Relaxed crystal structures

Cs2CaH4 (I4/mmm), relaxed in r2SCAN:
{"group": "I4/mmm", "cell": {"a": 4.593, "c": 15.511}, "sites": [["Cs", "4e", 0, 0, 0.3519], ["Ca", "2a", 0, 0, 0], ["H", "4c", 0, 0.5, 0], ["H", "4e", 0, 0, 0.1481]]}

Li2CaH4 (Cmcm), relaxed in r2SCAN:
{"group": "Cmcm", "cell": {"a": 3.159, "b": 9.558, "c": 9.536}, "sites": [["Ca", "4c", 0, 0.3957, 0.25], ["Li", "8f", 0, 0.1342, 0.0609], ["H", "4c", 0, 0.0623, 0.25], ["H", "4b", 0, 0.5, 0], ["H", "8f", 0, 0.2174, 0.6154]]}

CaY2H4 (P-3m1), relaxed in r2SCAN:
{"group": "P-3m1", "cell": {"a": 3.693, "c": 9.329}, "sites": [["Ca", "1a", 0, 0, 0], ["Y", "2d", "1/3", "2/3", 0.3307], ["H", "2d", "1/3", "2/3", 0.0948], ["H", "2c", 0, 0, 0.2534]]}

LuY2H4 (P-3m1), relaxed in r2SCAN:
{"group": "P-3m1", "cell": {"a": 3.617, "c": 8.983}, "sites": [["Lu", "1a", 0, 0, 0], ["Y", "2d", "1/3", "2/3", 0.326], ["H", "2d", "1/3", "2/3", 0.0763], ["H", "2c", 0, 0, 0.239]]}

Lu2YH4 (R-3m), relaxed in r2SCAN:
{"group": "R-3m", "cell": {"a": 3.586, "c": 26.183}, "sites": [["Y", "3a", 0, 0, 0], ["Lu", "6c", 0, 0, 0.2232], ["H", "6c", 0, 0, 0.0874], ["H", "6c", 0, 0, 0.3037]]}

LuY2H4 (Immm), relaxed in r2SCAN:
{"group": "Immm", "cell": {"a": 3.677, "b": 11.045, "c": 5.06}, "sites": [["Lu", "2a", 0, 0, 0], ["Y", "4g", 0, 0.3277, 0], ["H", "8l", 0, 0.1643, 0.2475]]}

Gd2YH4 (R-3m), relaxed in r2SCAN:
{"group": "R-3m", "cell": {"a": 3.697, "c": 27.792}, "sites": [["Y", "3a", 0, 0, 0], ["Gd", "6c", 0, 0, 0.226], ["H", "6c", 0, 0, 0.0813], ["H", "6c", 0, 0, 0.3068]]}

Gd2YH4 (P-3m1), relaxed in r2SCAN:
{"group": "P-3m1", "cell": {"a": 3.692, "c": 9.289}, "sites": [["Y", "1a", 0, 0, 0], ["Gd", "2d", "1/3", "2/3", 0.323], ["H", "2d", "1/3", "2/3", 0.0804], ["H", "2c", 0, 0, 0.2421]]}

GdY2H4 (P3m1), relaxed in r2SCAN:
{"group": "P3m1", "cell": {"a": 3.684, "c": 9.155}, "sites": [["Y", "1a", 0, 0, 0], ["Gd", "1b", "1/3", "2/3", 0.3331], ["Y", "1c", "2/3", "1/3", 0.675], ["H", "1b", "1/3", "2/3", 0.0835], ["H", "1c", "2/3", "1/3", 0.9201], ["H", "1a", 0, 0, 0.2457], ["H", "1a", 0, 0, 0.7566]]}

Gd2YH4 (I4/mmm), relaxed in r2SCAN:
{"group": "I4/mmm", "cell": {"a": 3.727, "c": 15.446}, "sites": [["Y", "2a", 0, 0, 0], ["Gd", "4e", 0, 0, 0.3333], ["H", "8g", 0, 0.5, 0.0827]]}
